Relaxed surfaces of SiGe (P63mc)

Miller indices refer to the conventional cell with roughly a = 3.9 Å, c = 6.4 Å. A slab's termination, or an adsorbate's site, needn't be the most stable one. Unless it was free, the lattice is the bulk crystal's, which may come from another functional.

A (10-10) slab (10 Ge and 10 Si atoms), relaxed in r2SCAN:
20
Lattice="3.9045 0 0 0 6.4535 0 0 0 28.5526" pbc="T T F"
Ge 1.952 2.474 6.783
Si 1.952 0.279 7.459
Si 0 3.127 8.026
Ge 0 5.54 8.046
Ge 0 2.395 10.317
Si 0 6.437 10.339
Si 1.952 3.191 11.454
Ge 1.952 5.605 11.461
Ge 1.952 2.388 13.715
Si 1.952 6.432 13.714
Si 0 3.205 14.839
Ge 0 5.615 14.838
Ge 0 2.379 17.092
Si 0 6.418 17.099
Si 1.952 3.21 18.214
Ge 1.952 5.621 18.235
Ge 1.952 2.313 20.506
Si 1.952 6.354 20.527
Si 0 3.506 21.094
Ge 0 5.701 21.77

A (21-30) slab (16 Ge and 16 Si atoms), relaxed in r2SCAN:
32
Lattice="6.4535 0 0 0 10.3303 0 0 0 23.6983" pbc="T T F"
Ge 5.696 0.273 7.176
Ge 2.421 4.96 7.489
Si 3.423 0.395 7.802
Si 0.207 4.787 8.123
Ge 5.581 2.642 8.296
Si 3.175 2.763 8.329
Ge 2.342 8.867 8.946
Si 6.393 8.988 8.966
Si 3.163 6.531 9.257
Ge 5.587 6.632 9.288
Ge 2.378 2.194 10.503
Si 6.419 2.192 10.507
Si 3.215 10.289 10.743
Ge 5.62 10.295 10.83
Ge 2.391 5.897 11.502
Si 6.421 5.9 11.512
Si 3.195 3.693 12.187
Ge 5.617 3.696 12.197
Ge 2.394 9.628 12.869
Si 6.442 9.633 12.955
Si 3.192 7.4 13.191
Ge 5.605 7.398 13.196
Ge 2.36 2.96 14.411
Si 6.389 3.062 14.441
Si 3.166 0.604 14.732
Ge 5.569 0.726 14.753
Si 6.402 6.83 15.37
Ge 2.354 6.95 15.402
Si 3.434 4.806 15.576
Si 0.197 9.197 15.896
Ge 5.648 4.632 16.21
Ge 2.469 9.32 16.522

A (11-20) slab (14 Ge and 14 Si atoms), relaxed in r2SCAN:
28
Lattice="6.4535 0 0 0 6.7628 0 0 0 25.6134" pbc="T T F"
Ge 2.379 1.234 6.755
Ge 5.605 5.529 6.755
Si 0.185 0.771 7.425
Si 3.411 5.991 7.425
Si 3.188 2.202 8.843
Si 6.415 4.56 8.843
Ge 5.586 2.299 8.891
Ge 2.36 4.464 8.891
Ge 2.389 1.13 10.841
Ge 5.616 5.633 10.841
Si 6.429 1.132 10.853
Si 3.203 5.631 10.853
Si 3.199 2.24 12.807
Ge 5.61 2.267 12.807
Ge 2.384 4.496 12.807
Si 6.426 4.522 12.807
Ge 2.389 1.13 14.773
Si 6.429 1.132 14.761
Si 3.203 5.631 14.761
Ge 5.616 5.633 14.773
Ge 5.586 2.299 16.722
Ge 2.36 4.464 16.722
Si 3.188 2.202 16.771
Si 6.415 4.56 16.771
Si 0.185 0.771 18.188
Si 3.411 5.991 18.188
Ge 2.379 1.234 18.858
Ge 5.605 5.529 18.858

A (0001) slab (4 Ge and 4 Si atoms), relaxed in r2SCAN with the first 4 atoms held:
8
Lattice="3.9045 0 0 -1.9522 3.3814 0 0 0 24.3937" pbc="T T F"
Ge 0 2.254 10.177
Si 1.952 1.127 10.99
Ge 1.952 1.127 13.404
Si 0 2.254 14.217
Ge 1.952 1.127 6.999
Si 0 2.254 7.711
Ge 0 2.254 16.682
Si 1.952 1.127 17.397
